Li2AgAuHfS4 (I222)

This crystal was built from Li2Ag2TiS4 (I-42m; itself a constructed crystal) by replacing 50% of the Ag by Au in an ordered pattern, then replacing Ti by Hf.

r2SCAN: meta-GGA DFT (our DFT code), gave the structure
HSE06: hybrid DFT (our DFT code), at the r2SCAN geometry
PBEsol: plane-wave DFT (our DFT code), relaxed for itself

Computing times, on virtual CPUs of a shared AMD EPYC server
Method | k-points | One run
r2SCAN (our DFT code) | 6×6×6 | 1.8 min on 1 CPU
PBEsol (our DFT code) | 6×6×6 | 61 s on 1 CPU
mBJ (VASP) | 6×6×6 | not given
B1WC (VASP) | 4×4×4 | not given
HSE06 (our DFT code) | 4×4×4 | 84 s on 2 CPUs
One run is the wall time to compute the 9-atom cell from scratch, at fixed geometry with those k-points, plus any analysis of its bands, orbitals and charges, which differs between methods.

The formation energy's elemental references include the S8 molecule.

Band gap (eV): r2SCAN gives 1.73, HSE06 gives 2.34, PBEsol gives 1.37
Formation energy (eV/atom): r2SCAN gives −1.072, PBEsol gives −0.940
Volume per atom (Å³): r2SCAN gives 21.97, PBEsol gives 21.23
Bulk modulus (GPa): PBEsol gives 35
Harmonic-mean electron mass (m_e): r2SCAN gives 0.371, PBEsol gives 0.334
Harmonic-mean hole mass (m_e): r2SCAN gives 0.79, PBEsol gives 0.74

In r2SCAN the gap is indirect. The machine-learned potential PET-OMAD-S+D3(BJ) disagrees on the volume per atom, giving 19.49 Å³. mBJ in the program VASP disagrees on the harmonic-mean electron mass, giving 0.475 m_e. TM in the program VASP has no result, as its relaxation didn't settle in 14 steps.

At 0 K, r2SCAN finds a vibration that is very soft or unstable.

data_Li2AgAuHfS4
_symmetry_space_group_name_H-M 'I222'
_symmetry_Int_Tables_number 23
_cell_length_a 5.913
_cell_length_b 6.061
_cell_length_c 11.033
_cell_angle_alpha 90
_cell_angle_beta 90
_cell_angle_gamma 90
loop_
_atom_site_label
_atom_site_fract_x
_atom_site_fract_y
_atom_site_fract_z
Li1 0 0 0.2889
S1 0.2735 0.2764 0.3679
Hf1 0 0 0
Au1 0.5 0 0
Ag1 0 0.5 0

Li has 4 S at 2.49 to 2.57 Å.